Relaxed point defects in PbCa15O16 (Im-3m)

Each is one defect in a periodic cell, named by the atoms that it adds and removes. Nearby atoms may have rearranged, and its site needn't be the most stable one. Unless it was free, the lattice is the bulk crystal's, which may come from another functional.

One O vacancy (Ca30O31Pb2, charge +2), relaxed in r2SCAN:
63
Lattice="0 0 -9.6508 0 9.6508 0 9.6508 0 0" pbc="T T T"
O 4.804 4.829 -7.359
O 4.796 0.003 -7.316
O 2.397 2.376 -7.28
Ca 4.819 2.404 -7.25
O 7.225 2.406 -7.25
O 9.648 4.828 -7.254
O 2.397 7.281 -7.28
Ca 4.819 7.253 -7.252
O 7.225 7.251 -7.25
Ca 7.267 0.003 -7.192
O 9.644 0.003 -7.197
Ca 9.632 2.438 -7.217
Ca 2.393 4.829 -7.219
Ca 7.233 4.829 -7.239
Ca 9.633 7.218 -7.217
Ca 2.408 0.004 -7.086
O 2.401 0.003 -4.826
Ca 4.852 0.003 -4.827
O 7.24 0.004 -4.828
Ca 9.622 0.004 -4.828
O 4.803 2.296 -4.826
Ca 2.393 2.435 -4.827
Ca 7.233 2.419 -4.827
O 9.648 2.402 -4.827
O 2.291 4.828 -4.826
Pb 4.833 4.828 -4.827
O 7.329 4.828 -4.83
Ca 9.63 4.829 -4.828
Ca 2.392 7.221 -4.827
Ca 7.232 7.239 -4.828
O 9.647 7.255 -4.827
O 4.802 7.359 -4.828
Ca 2.407 0.002 -2.566
Ca 7.268 0.002 -2.463
O 9.645 0.004 -2.458
O 2.395 2.374 -2.374
Ca 4.817 2.403 -2.402
O 7.223 2.405 -2.405
Ca 9.63 2.439 -2.437
Ca 2.392 4.827 -2.434
Ca 7.232 4.828 -2.418
O 9.647 4.828 -2.402
Ca 9.63 7.218 -2.437
O 2.394 7.28 -2.375
Ca 4.817 7.253 -2.403
O 7.223 7.25 -2.405
O 4.796 0.003 -2.337
O 4.801 4.827 -2.295
Pb 0.12 0.003 -0.001
Ca 5.082 0.002 0
O 7.481 0.003 -0.002
O 4.796 2.338 -0.001
Ca 7.267 2.464 -0.002
O 9.644 2.457 -0.002
Ca 2.408 2.567 -0.002
O 2.402 4.828 -0.001
Ca 4.852 4.828 -0.002
O 7.24 4.829 -0.003
Ca 9.621 4.828 -0.003
Ca 2.407 7.088 -0.002
Ca 7.268 7.194 -0.002
O 9.644 7.197 -0.002
O 4.796 7.317 -0.002

One O vacancy (Ca30O31Pb2, charge +1, atomic moments summing to 0.4 μB), loosely relaxed in r2SCAN:
63
Lattice="0 0 -9.6508 0 9.6508 0 9.6508 0 0" pbc="T T T"
O 4.817 4.829 -7.351
O 4.805 0.003 -7.272
O 2.41 2.401 -7.254
Ca 4.827 2.403 -7.253
O 2.409 7.256 -7.255
Ca 4.826 7.254 -7.253
O 0.003 0.003 -7.152
Ca 7.252 0.002 -7.22
O 7.236 2.41 -7.246
Ca 9.646 2.433 -7.223
O 0.002 4.829 -7.245
Ca 2.397 4.828 -7.223
Ca 7.247 4.828 -7.248
O 7.236 7.246 -7.246
Ca 9.646 7.225 -7.223
Ca 2.42 0.003 -7.123
O 2.407 0.003 -4.827
Ca 4.853 0.002 -4.826
O 7.235 0.004 -4.828
Ca 9.622 0.003 -4.827
O 4.817 2.303 -4.826
O 0.001 2.412 -4.827
Ca 2.397 2.431 -4.826
Ca 7.247 2.41 -4.827
O 2.299 4.829 -4.825
Pb 4.843 4.828 -4.826
O 7.334 4.828 -4.83
Ca 9.637 4.829 -4.828
O 0.001 7.245 -4.827
Ca 2.397 7.226 -4.827
Ca 7.246 7.248 -4.828
O 4.815 7.352 -4.828
O 0.003 0.004 -2.503
Ca 2.417 0.002 -2.53
O 4.804 0.002 -2.382
Ca 7.252 0.003 -2.434
O 2.409 2.401 -2.399
Ca 4.826 2.401 -2.401
O 7.235 2.411 -2.41
Ca 9.646 2.432 -2.431
O 0.001 4.829 -2.411
Ca 2.396 4.828 -2.428
Ca 7.246 4.828 -2.411
O 7.235 7.246 -2.411
Ca 9.645 7.225 -2.431
O 2.408 7.256 -2.399
Ca 4.825 7.254 -2.402
O 4.815 4.827 -2.301
Pb 0.137 0.004 -0.001
Ca 4.921 0.002 -0.001
O 7.215 0.001 -0.003
O 4.805 2.382 -0.001
Ca 7.251 2.435 -0.003
O 0.003 2.503 -0.002
Ca 2.419 2.532 -0.001
O 2.407 4.829 -0.001
Ca 4.853 4.827 -0.001
O 7.235 4.827 -0.004
Ca 9.622 4.828 -0.003
Ca 2.418 7.125 -0.002
O 0.003 7.152 -0.001
Ca 7.252 7.22 -0.002
O 4.804 7.272 -0.002

One Ca vacancy (Ca29O32Pb2, charge -2), loosely relaxed in r2SCAN:
63
Lattice="0 0 -9.6508 0 9.6508 0 9.6508 0 0" pbc="T T T"
Ca 4.828 0.016 -9.638
O 7.136 0.004 -9.648
Pb 0.002 0.101 -9.555
Ca 2.375 2.427 -9.6
Ca 7.28 2.426 -9.597
Ca 0.004 4.785 -9.598
Ca 4.829 4.811 -9.638
Ca 2.408 7.226 -9.636
Ca 7.248 7.226 -9.637
Ca 4.828 2.401 -7.253
Ca 2.337 4.765 -7.254
O 4.828 4.849 -7.336
Ca 7.317 4.758 -7.253
Ca 4.826 7.254 -7.252
Ca 2.375 0.058 -7.23
Ca 7.281 0.053 -7.225
O 2.564 2.416 -7.242
O 7.092 2.409 -7.24
O 0.002 4.972 -7.241
Ca 0.001 7.223 -7.236
O 2.433 7.243 -7.242
O 7.219 7.236 -7.242
O 4.827 9.634 -7.241
O 0 9.492 -7.138
Ca 0 0.055 -4.867
Ca 2.336 2.401 -4.894
Ca 7.316 2.4 -4.889
Ca 0.001 4.765 -4.887
Pb 4.827 4.797 -4.856
O 2.411 0.003 -4.834
Ca 4.826 0.014 -4.844
O 7.241 0.002 -4.83
O 4.829 2.315 -4.805
O 2.308 4.823 -4.832
O 7.345 4.821 -4.833
O 0.002 7.235 -4.809
Ca 2.387 7.25 -4.847
Ca 7.268 7.25 -4.847
O 4.827 7.353 -4.823
O 0.001 2.411 -4.68
O 0.003 9.631 -2.526
Ca 2.408 0.018 -2.43
Ca 7.247 0.018 -2.426
Ca 0.002 2.42 -2.43
O 2.435 2.413 -2.415
Ca 4.828 2.403 -2.402
O 7.22 2.412 -2.413
O 0.002 4.846 -2.417
Ca 2.387 4.808 -2.405
Ca 7.268 4.807 -2.405
Ca 0.003 7.229 -2.426
O 2.423 7.238 -2.416
Ca 4.828 7.247 -2.407
O 7.232 7.237 -2.417
O 4.827 9.643 -2.415
O 4.827 4.832 -2.299
O 0.002 2.514 -0.162
O 2.52 0.004 -0.003
O 4.827 2.414 -0.021
O 2.414 4.823 -0.001
O 7.244 4.822 -0.001
O 0.002 7.127 -0.024
O 4.828 7.24 -0.011

One Ca vacancy (Ca29O32Pb2, charge -1, atomic moments summing to 0.9 μB), loosely relaxed in r2SCAN:
63
Lattice="0 0 -9.6508 0 9.6508 0 9.6508 0 0" pbc="T T T"
Ca 4.828 0.01 -9.645
Pb 0.002 0.079 -9.572
Ca 2.398 2.431 -9.598
Ca 7.261 2.43 -9.594
Ca 0.003 4.769 -9.592
Ca 4.828 4.81 -9.637
Ca 2.422 7.214 -9.638
Ca 7.233 7.213 -9.638
O 4.829 4.852 -7.34
O 0.002 4.985 -7.261
O 0.002 9.532 -7.253
O 4.828 9.635 -7.262
Ca 2.396 0.058 -7.223
Ca 7.26 0.056 -7.223
O 2.562 2.41 -7.245
Ca 4.828 2.412 -7.242
O 7.094 2.407 -7.242
Ca 2.347 4.765 -7.247
Ca 7.306 4.762 -7.249
Ca 0.002 7.228 -7.224
O 2.43 7.248 -7.246
Ca 4.827 7.248 -7.245
O 7.225 7.246 -7.246
Ca 0.001 0.061 -4.883
Ca 2.346 2.408 -4.891
Ca 7.304 2.406 -4.886
Ca 0.002 4.757 -4.897
Pb 4.826 4.798 -4.853
O 2.391 0.005 -4.834
Ca 4.827 0.015 -4.845
O 7.262 0.003 -4.834
O 4.827 2.311 -4.802
O 2.3 4.824 -4.831
O 7.353 4.821 -4.834
Ca 2.393 7.246 -4.848
Ca 7.26 7.245 -4.849
O 0.001 7.271 -4.817
O 4.826 7.359 -4.824
O -0.001 2.392 -4.668
Ca 2.421 0.016 -2.44
Ca 7.232 0.017 -2.44
Ca 0.002 2.431 -2.424
O 2.43 2.409 -2.408
Ca 4.827 2.41 -2.407
O 7.225 2.408 -2.405
O 0.002 4.837 -2.383
Ca 2.394 4.807 -2.409
Ca 7.261 4.806 -2.41
Ca 0.002 7.211 -2.443
O 2.418 7.24 -2.415
Ca 4.827 7.24 -2.415
O 7.236 7.239 -2.416
O 0.001 9.631 -2.42
O 4.826 9.644 -2.401
O 4.827 4.831 -2.293
O 0.004 2.399 -0.121
O 2.433 0.002 -0.002
O 7.222 0.001 -0.002
O 4.829 2.393 -0.019
O 2.393 4.82 0.001
O 7.263 4.819 0
O 0.002 7.232 -0.023
O 4.828 7.254 -0.011

One Pb vacancy (Ca30O32Pb, charge -2), loosely relaxed in r2SCAN:
63
Lattice="0 0 -9.6508 0 9.6508 0 9.6508 0 0" pbc="T T T"
Ca 2.351 0.003 -7.307
Ca 7.299 0.003 -7.299
Ca 0 2.352 -7.302
Ca 4.828 2.388 -7.27
Ca 2.385 4.831 -7.269
O 4.828 4.831 -7.344
Ca 7.272 4.828 -7.276
Ca -0.001 7.299 -7.304
Ca 4.824 7.274 -7.275
O 4.826 0.006 -7.235
O 2.416 2.418 -7.244
O 7.238 2.416 -7.242
O 0.004 4.826 -7.235
O 2.413 7.242 -7.241
O 7.236 7.241 -7.24
O 0 0.001 -7.092
Ca 0.001 0.003 -4.826
O 2.421 0.002 -4.833
Ca 4.827 0.003 -4.827
O 7.233 0.002 -4.828
O 4.826 2.315 -4.827
O 0.001 2.421 -4.829
Ca 2.382 2.383 -4.832
Ca 7.269 2.384 -4.828
Ca 0.003 4.828 -4.829
O 2.316 4.827 -4.826
Pb 4.829 4.828 -4.829
O 7.34 4.828 -4.833
O 0.001 7.234 -4.831
Ca 2.383 7.27 -4.828
O 4.826 7.342 -4.833
Ca 7.27 7.271 -4.828
O 0.003 0.003 -2.56
Ca 2.355 0.003 -2.361
O 4.826 0 -2.421
Ca 7.299 0.006 -2.353
Ca 0 2.355 -2.357
O 2.416 2.418 -2.418
Ca 4.831 2.38 -2.383
O 7.24 2.418 -2.417
Ca 2.38 4.832 -2.384
Ca 7.266 4.829 -2.389
O 9.649 4.828 -2.42
O 2.417 7.242 -2.416
O 7.241 7.241 -2.416
Ca 0.004 7.303 -2.358
Ca 4.829 7.27 -2.388
O 4.822 4.825 -2.316
O 2.56 0.005 -0.007
Ca 4.828 0.002 -0.004
Ca 2.355 2.354 -0.006
O 4.826 2.421 0
Ca 7.3 2.351 -0.004
O 0.005 2.565 -0.004
Ca 0 4.829 -0.002
O 2.42 4.829 -0.001
Ca 4.828 4.828 -0.005
O 7.233 4.824 -0.006
O 9.65 7.094 -0.006
O 4.824 7.234 -0.006
Ca 2.352 7.304 -0.003
Ca 7.297 7.296 -0.002
O 7.096 9.649 0

One interstitial O atom (Ca30O33Pb2, charge -2), relaxed in r2SCAN:
65
Lattice="0 0 -9.6508 0 9.6508 0 9.6508 0 0" pbc="T T T"
Ca 2.393 2.389 -9.648
O 9.646 2.609 -9.645
Pb 9.55 9.548 -9.551
O 2.614 9.646 -9.647
O 8.313 8.311 -8.313
O 4.762 4.758 -7.361
Ca 4.821 2.402 -7.267
Ca 2.405 4.817 -7.269
Ca 2.459 0.018 -7.249
O 4.836 0.006 -7.238
Ca 7.197 0.027 -7.19
O 2.453 2.449 -7.237
O 7.232 2.411 -7.232
Ca 0.021 2.455 -7.247
O 0.009 4.831 -7.238
Ca 7.233 4.787 -7.229
Ca 0.026 7.191 -7.19
O 2.412 7.228 -7.232
Ca 4.788 7.229 -7.228
O 0.244 0.241 -7.05
O 6.904 6.901 -6.903
Ca 0.024 0.021 -4.86
O 2.446 0.011 -4.804
O 7.239 0.006 -4.83
O 4.831 2.316 -4.827
O 0.014 2.443 -4.803
Ca 2.401 2.398 -4.831
Ca 7.271 2.401 -4.821
Ca 0.002 4.815 -4.819
O 2.321 4.827 -4.827
Pb 4.848 4.845 -4.848
O 7.362 4.756 -4.759
O 0.009 7.235 -4.83
Ca 7.232 7.229 -4.789
Ca 2.404 7.269 -4.822
O 4.76 7.359 -4.76
Ca 4.82 9.649 -4.819
O 9.647 9.644 -2.611
Ca 7.249 0.018 -2.456
O 7.235 2.45 -2.454
Ca 0.022 7.246 -2.455
O 2.454 7.234 -2.453
O 4.806 0.01 -2.446
O 2.416 2.413 -2.416
Ca 4.83 2.396 -2.397
Ca 9.647 2.389 -2.39
O 0.014 4.802 -2.446
Ca 2.401 4.828 -2.398
Ca 7.27 4.816 -2.402
O 7.232 7.228 -2.413
Ca 4.821 7.267 -2.402
Ca 2.394 9.644 -2.39
O 4.829 4.826 -2.319
O 7.054 0.244 -0.243
O 0.247 7.049 -0.242
Ca 4.862 0.019 -0.022
O 4.806 2.444 -0.011
Ca 7.248 2.457 -0.022
O 2.447 4.803 -0.012
Ca 4.82 4.816 -0.001
O 7.24 4.831 -0.007
Ca 0.024 4.858 -0.024
Ca 2.46 7.247 -0.022
O 4.835 7.236 -0.006
Ca 7.195 7.189 -0.029

One interstitial O atom (Ca30O33Pb2, charge -1, atomic moments summing to 0.9 μB), loosely relaxed in r2SCAN:
65
Lattice="0 0 -9.6508 0 9.6508 0 9.6508 0 0" pbc="T T T"
O 0.001 2.483 -9.646
O 2.487 9.647 -9.648
Pb 9.563 9.56 -9.564
O 8.275 8.272 -8.279
O 4.799 4.795 -7.361
Ca 4.821 2.414 -7.26
Ca 2.418 4.819 -7.26
Ca 2.451 0.024 -7.225
O 4.832 0.013 -7.248
Ca 7.179 0.083 -7.175
Ca 0.024 2.45 -7.225
O 7.236 2.43 -7.237
O 2.453 2.452 -7.235
O 0.017 4.829 -7.247
Ca 7.25 4.789 -7.247
Ca 0.085 7.176 -7.174
O 2.433 7.234 -7.238
Ca 4.794 7.246 -7.245
O 0.218 0.215 -7.037
O 7.008 7.003 -7.003
Ca 0.022 0.021 -4.817
O 2.435 0.007 -4.794
Ca 4.819 0.007 -4.821
O 7.246 0.014 -4.828
O 4.83 2.319 -4.824
O 0.011 2.434 -4.793
Ca 2.404 2.399 -4.827
Ca 7.264 2.414 -4.823
Ca 0.011 4.817 -4.821
O 2.324 4.825 -4.824
Pb 4.843 4.838 -4.842
O 7.361 4.793 -4.796
O 0.017 7.244 -4.827
Ca 7.25 7.247 -4.791
Ca 2.418 7.261 -4.824
O 4.797 7.358 -4.796
O 7.235 2.451 -2.456
O 2.452 7.231 -2.456
O 0.001 9.646 -2.484
O 4.799 0.007 -2.437
Ca 7.23 0.024 -2.45
Ca -0.001 2.403 -2.402
O 2.418 2.413 -2.418
Ca 4.827 2.399 -2.398
O 0.011 4.793 -2.438
Ca 2.404 4.822 -2.398
Ca 7.264 4.817 -2.416
Ca 0.024 7.225 -2.449
O 7.235 7.233 -2.432
Ca 4.819 7.26 -2.416
Ca 2.409 9.646 -2.403
O 4.828 4.824 -2.322
O 7.042 0.222 -0.219
O 0.221 7.036 -0.216
Ca 7.175 7.173 -0.088
Ca 4.821 0.019 -0.023
Ca 2.408 2.402 0
O 4.798 2.434 -0.006
Ca 7.23 2.452 -0.027
Ca 0.022 4.815 -0.024
O 2.436 4.794 -0.007
Ca 4.819 4.815 -0.01
O 7.246 4.83 -0.015
Ca 2.453 7.225 -0.027
O 4.831 7.244 -0.014

One interstitial Ca atom (Ca31O32Pb2, charge +2), loosely relaxed in r2SCAN:
65
Lattice="0 0 -9.6508 0 9.6508 0 9.6508 0 0" pbc="T T T"
Ca -0.001 4.81 -9.648
O 9.629 7.073 -9.626
Ca 4.813 9.648 -9.65
O 7.076 9.621 -9.62
Ca 8.472 8.463 -8.469
O 4.828 4.824 -7.359
O 2.406 2.402 -7.262
Ca 2.395 0.001 -7.211
O 4.757 0.017 -7.221
Ca 0.006 2.391 -7.211
Ca 4.782 2.445 -7.245
O 7.223 2.437 -7.221
O 0.02 4.754 -7.221
Ca 2.448 4.777 -7.245
Ca 7.243 4.808 -7.241
O 2.441 7.218 -7.22
Ca 4.812 7.238 -7.241
O 7.214 7.212 -7.212
O 9.627 9.62 -7.075
Ca 6.966 0.23 -6.966
Ca 0.236 6.964 -6.964
Ca 4.785 0.009 -4.783
O 7.223 0.016 -4.755
O 4.835 2.31 -4.833
O 0 2.406 -4.839
Ca 2.41 2.407 -4.842
Ca 7.246 2.444 -4.779
Ca 0.011 4.78 -4.782
O 2.312 4.834 -4.834
Pb 4.829 4.826 -4.828
O 7.359 4.823 -4.827
O 0.02 7.219 -4.755
Ca 2.448 7.243 -4.778
Ca 7.242 7.238 -4.809
O 4.826 7.357 -4.826
Ca -0.001 9.647 -4.811
O 2.41 9.648 -4.839
Ca 2.509 0.019 -2.51
O 0.077 0.075 -2.526
Ca 0.02 2.508 -2.509
Ca 7.211 0.002 -2.393
O 2.427 2.425 -2.426
Ca 4.843 2.407 -2.409
O 7.263 2.402 -2.404
O -0.001 4.837 -2.408
Ca 2.409 4.84 -2.409
Ca 7.245 4.777 -2.448
Ca 0.006 7.209 -2.393
Ca 4.781 7.243 -2.448
O 7.223 7.219 -2.438
O 2.406 7.261 -2.404
O 4.839 9.648 -2.408
O 4.834 4.831 -2.311
Pb 0.325 0.322 -0.324
Ca 6.964 6.962 -0.233
O 2.527 0.074 -0.076
O 0.077 2.525 -0.077
O 4.839 2.406 0
Ca 7.211 2.391 -0.004
Ca 2.509 2.508 -0.02
O 2.41 4.837 0
Ca 4.785 4.781 -0.01
O 7.223 4.753 -0.019
Ca 2.395 7.208 -0.004
O 4.756 7.22 -0.019

One interstitial Ca atom (Ca31O32Pb2, charge +1, atomic moments summing to 0.6 μB), relaxed in r2SCAN:
65
Lattice="0 0 -9.6508 0 9.6508 0 9.6508 0 0" pbc="T T T"
O 4.826 2.409 -9.649
Ca 7.225 2.398 -9.641
O 9.581 2.637 -9.582
O 2.413 4.823 -9.648
Ca 9.643 4.831 -9.642
O 9.645 7.069 -9.639
Ca 2.403 7.22 -9.641
O 2.639 9.575 -9.579
Ca 4.833 9.641 -9.644
O 7.07 9.639 -9.637
Ca 8.572 8.569 -8.571
O 2.41 2.407 -7.258
O 4.83 4.826 -7.35
O 7.258 7.255 -7.258
O 4.781 0.01 -7.191
Ca 4.781 2.432 -7.245
O 7.197 2.421 -7.196
Ca 9.643 2.397 -7.223
O 0.013 4.777 -7.192
Ca 2.435 4.778 -7.243
Ca 7.246 4.801 -7.244
O 2.424 7.192 -7.195
Ca 4.804 7.242 -7.244
Ca 2.402 9.638 -7.223
O 9.644 9.64 -7.072
Ca 6.986 0.177 -6.985
Ca 0.181 6.983 -6.986
Ca 4.783 0.001 -4.781
O 7.193 0.01 -4.778
O 4.837 2.304 -4.833
O -0.001 2.41 -4.825
Ca 2.409 2.404 -4.843
Ca 7.247 2.431 -4.78
Ca 0.004 4.779 -4.781
O 2.307 4.833 -4.833
Pb 4.819 4.817 -4.819
O 7.348 4.826 -4.828
O 0.013 7.19 -4.779
Ca 2.434 7.243 -4.78
Ca 7.246 7.242 -4.805
O 4.829 7.347 -4.828
O 2.413 9.646 -4.826
Ca 9.642 9.639 -4.834
O 9.587 9.583 -2.639
Ca 2.502 0.02 -2.503
Ca 0.021 2.499 -2.501
O 2.472 2.471 -2.474
Ca 4.84 2.405 -2.407
O 7.257 2.405 -2.408
O -0.001 4.824 -2.412
Ca 2.409 4.839 -2.406
Ca 7.246 4.777 -2.433
Ca 4.779 7.243 -2.433
O 7.197 7.194 -2.423
Ca 9.642 7.222 -2.398
O 2.408 7.255 -2.408
O 4.827 9.647 -2.411
Ca 7.227 9.639 -2.398
O 4.835 4.831 -2.307
Pb 0.462 0.458 -0.458
Ca 6.986 6.983 -0.18
Ca 2.501 2.5 -0.023
Ca 4.783 4.779 -0.004
O 7.193 4.777 -0.012
O 4.782 7.189 -0.012

One interstitial Pb atom (Ca30O32Pb3, charge +4), relaxed in r2SCAN:
65
Lattice="0 0 -9.6508 0 9.6508 0 9.6508 0 0" pbc="T T T"
O 9.602 2.254 -9.641
Ca 7.144 2.413 -9.646
Ca 2.416 7.14 -9.646
O 2.256 9.598 -9.642
O 9.568 9.565 -7.51
O 4.795 4.792 -7.386
Ca 9.606 7.066 -7.352
Ca 7.069 9.604 -7.352
O 7.222 2.342 -7.271
O 2.387 2.384 -7.284
Ca 4.835 2.38 -7.31
Ca 2.383 4.832 -7.31
Ca 7.2 4.779 -7.291
O 9.613 4.767 -7.325
O 2.345 7.219 -7.271
Ca 4.783 7.196 -7.291
O 7.215 7.213 -7.287
O 4.769 9.61 -7.325
Ca 9.617 2.425 -7.227
Ca 2.428 9.613 -7.227
Pb 9.28 9.28 -5.256
Ca 2.666 2.664 -5.072
O 4.865 2.252 -4.877
Ca 7.205 2.395 -4.866
Pb 4.84 4.837 -4.867
O 7.283 4.767 -4.863
Ca 9.606 4.795 -4.862
O 2.254 4.863 -4.876
Ca 7.105 7.102 -4.881
O 9.527 7.117 -4.925
Ca 2.397 7.202 -4.866
O 4.769 7.282 -4.863
O 7.12 9.526 -4.924
Ca 4.797 9.604 -4.864
O 9.616 2.51 -4.809
O 2.511 9.615 -4.805
Ca 1.138 1.137 -3.672
O 7.218 7.216 -2.467
Ca 9.609 7.178 -2.459
Ca 7.181 9.605 -2.459
O 2.384 2.382 -2.433
Ca 4.811 2.38 -2.441
O 7.183 2.383 -2.428
Ca 2.384 4.807 -2.44
Ca 7.157 4.839 -2.436
O 9.592 4.868 -2.377
O 2.386 7.18 -2.428
Ca 4.842 7.153 -2.436
O 4.871 9.589 -2.376
O 4.793 4.789 -2.334
Ca 9.371 2.69 -2.229
Ca 2.692 9.369 -2.232
O 9.62 9.618 -2.221
O 9.614 7.318 -0.062
O 7.321 9.611 -0.062
O 4.791 2.328 -0.034
Ca 2.41 2.406 -0.019
O 2.332 4.787 -0.034
Ca 4.787 4.782 -0.036
O 7.248 4.784 -0.043
Ca 9.617 4.841 -0.002
O 4.787 7.244 -0.042
Ca 7.17 7.167 -0.044
Ca 4.844 9.613 -0.003
Pb 9.61 9.607 -0.047

One interstitial Pb atom (Ca30O32Pb3, charge +2), loosely relaxed in r2SCAN:
65
Lattice="0 0 -9.6508 0 9.6508 0 9.6508 0 0" pbc="T T T"
O 7.291 4.83 -9.606
O 4.833 7.288 -9.605
Ca 7.275 0.132 -7.362
Ca 4.846 2.357 -7.37
Ca 2.359 4.843 -7.371
O 4.801 4.799 -7.391
Ca 0.137 7.272 -7.363
O 7.347 7.344 -7.398
Ca 2.463 0.029 -7.274
O 4.877 0.011 -7.268
O 2.441 2.439 -7.287
Ca 0.03 2.461 -7.275
O 7.259 2.472 -7.282
O 0.013 4.875 -7.267
O 2.476 7.257 -7.283
O 0.033 0.03 -7.177
Ca 7.297 4.841 -7.248
Ca 4.844 7.297 -7.247
Pb 4.541 4.538 -5.161
Pb 7.614 7.608 -5.172
O 2.46 0.037 -4.864
Ca 4.847 0.027 -4.857
Ca 0.127 0.125 -4.877
O 7.333 0.18 -4.934
O 4.786 2.311 -4.935
Ca 2.365 2.363 -4.873
O 0.039 2.457 -4.865
Ca 7.293 2.46 -4.855
Ca 0.032 4.844 -4.857
O 2.316 4.784 -4.934
O 0.185 7.329 -4.934
Ca 2.466 7.293 -4.858
O 7.416 4.724 -4.774
O 4.729 7.411 -4.771
Ca 6.077 6.072 -3.696
O 0.031 0.027 -2.582
Ca 2.418 0.074 -2.455
Ca 0.078 2.414 -2.456
O 2.452 2.449 -2.464
Ca 7.268 0.028 -2.435
O 4.849 0.089 -2.437
O 7.293 2.394 -2.414
Ca 4.858 2.455 -2.424
O 0.091 4.845 -2.435
Ca 2.456 4.856 -2.424
Ca 0.031 7.265 -2.435
O 2.397 7.29 -2.414
O 4.881 4.879 -2.299
O 7.27 7.266 -2.293
Ca 7.525 4.613 -2.182
Ca 4.615 7.523 -2.181
O 4.855 2.444 -0.051
O 2.448 4.855 -0.051
Pb 0.041 0.039 -0.048
O 2.55 0.029 -0.044
Ca 4.854 0.069 -0.001
O 7.156 0.056 -0.049
Ca 7.262 2.423 0
O 0.03 2.548 -0.045
Ca 2.452 2.452 -0.049
Ca 0.072 4.852 0
Ca 4.863 4.86 -0.029
O 0.059 7.153 -0.049
Ca 2.426 7.263 -0.001
Ca 7.264 7.262 -0.029

One interstitial Pb atom (Ca30O32Pb3, charge +1, atomic moments summing to 0.6 μB), loosely relaxed in r2SCAN:
65
Lattice="0 0 -9.6508 0 9.6508 0 9.6508 0 0" pbc="T T T"
O 7.315 4.836 -9.624
O 4.839 7.313 -9.623
O 4.945 4.941 -7.49
Ca 7.277 0.127 -7.354
Ca 4.841 2.358 -7.358
Ca 2.362 4.839 -7.358
Ca 0.131 7.275 -7.355
O 7.367 7.363 -7.392
Ca 2.465 0.027 -7.272
O 4.882 0.022 -7.266
O 2.395 2.393 -7.329
Ca 0.029 2.463 -7.273
O 7.259 2.466 -7.283
O 0.026 4.879 -7.265
O 2.47 7.256 -7.283
O 0.037 0.034 -7.177
Ca 7.286 4.853 -7.247
Ca 4.856 7.284 -7.245
Pb 4.417 4.414 -5.305
Pb 7.598 7.591 -5.129
Ca 4.854 0.009 -4.851
Ca 0.135 0.131 -4.873
O 2.462 0.051 -4.863
O 7.362 0.155 -4.921
Ca 2.378 2.373 -4.871
O 0.055 2.459 -4.863
Ca 0.014 4.85 -4.853
O 0.159 7.359 -4.92
O 4.92 2.215 -4.792
Ca 7.282 2.45 -4.845
O 7.434 4.697 -4.789
O 2.22 4.919 -4.788
Ca 2.455 7.279 -4.845
O 4.702 7.429 -4.788
Ca 5.976 5.971 -3.816
O 0.026 0.024 -2.574
Ca 2.434 0.069 -2.455
Ca 0.071 2.431 -2.455
O 2.448 2.446 -2.461
Ca 7.263 0.034 -2.434
O 4.857 0.075 -2.411
O 7.309 2.405 -2.397
Ca 4.867 2.461 -2.437
O 0.078 4.854 -2.411
Ca 2.462 4.866 -2.435
Ca 0.036 7.261 -2.434
O 2.408 7.307 -2.396
O 4.874 4.872 -2.289
O 7.226 7.223 -2.323
Ca 7.504 4.668 -2.207
Ca 4.671 7.499 -2.205
O 7.163 0.052 -0.053
O 0.055 7.16 -0.053
Pb 0.048 0.046 -0.045
O 2.548 0.029 -0.043
Ca 4.856 0.069 0
O 4.856 2.446 -0.034
Ca 7.262 2.439 -0.004
O 0.031 2.547 -0.044
Ca 2.454 2.453 -0.049
Ca 0.07 4.854 -0.001
O 2.448 4.855 -0.033
Ca 4.868 4.866 -0.046
Ca 2.441 7.262 -0.004
Ca 7.261 7.259 -0.029

O in place of one Ca atom (Ca29O33Pb2, charge -2), loosely relaxed in r2SCAN:
64
Lattice="0 0 -9.6508 0 9.6508 0 9.6508 0 0" pbc="T T T"
Ca 4.847 0.024 -9.646
O 7.147 0.006 -9.642
Ca 2.387 2.435 -9.618
Ca 7.351 2.423 -9.581
Ca 0.033 4.792 -9.603
Ca 4.855 4.808 -9.635
O 7.275 4.823 -9.645
Ca 2.438 7.233 -9.646
Pb 0.031 0.124 -9.514
O 8.247 2.07 -7.266
Ca 4.688 2.408 -7.264
Ca 2.345 4.773 -7.259
O 4.832 4.854 -7.334
Ca 7.356 4.851 -7.257
Ca 4.838 7.253 -7.253
Ca 2.393 0.042 -7.225
O 2.494 2.412 -7.242
O 6.839 2.56 -7.24
O 0.032 4.988 -7.242
Ca 0.043 7.213 -7.233
O 2.47 7.23 -7.246
O 7.247 7.232 -7.246
O 4.844 9.646 -7.242
Ca 7.286 9.638 -7.225
O 0.086 9.428 -7.143
Ca 0.031 0.066 -4.889
Ca 2.353 2.402 -4.877
Ca 7.394 2.392 -4.92
Ca 0.041 4.769 -4.882
Pb 4.856 4.793 -4.856
O 2.444 0.001 -4.828
Ca 4.854 0.025 -4.838
O 7.264 0.004 -4.834
O 4.841 2.324 -4.82
O 2.349 4.829 -4.834
O 7.384 4.814 -4.848
O 0.023 7.236 -4.804
Ca 2.414 7.253 -4.847
Ca 7.292 7.25 -4.831
O 4.856 7.361 -4.825
O 0.058 2.423 -4.652
O 0.024 9.632 -2.536
Ca 2.426 0.024 -2.43
Ca 7.276 0.026 -2.424
Ca 0.036 2.416 -2.434
O 2.476 2.418 -2.416
Ca 4.863 2.403 -2.406
O 7.258 2.413 -2.416
Ca 2.416 4.813 -2.409
Ca 7.297 4.803 -2.409
O 0.027 4.861 -2.419
Ca 0.033 7.242 -2.425
O 2.455 7.244 -2.421
Ca 4.854 7.248 -2.411
O 7.257 7.24 -2.42
O 4.853 9.645 -2.415
O 4.861 4.832 -2.296
O 0.065 2.539 -0.205
O 2.536 0.004 -0.002
O 4.84 2.415 -0.019
O 2.44 4.834 -0.008
O 0.03 7.141 -0.025
O 4.859 7.242 -0.014
Ca 7.276 7.236 -0.011
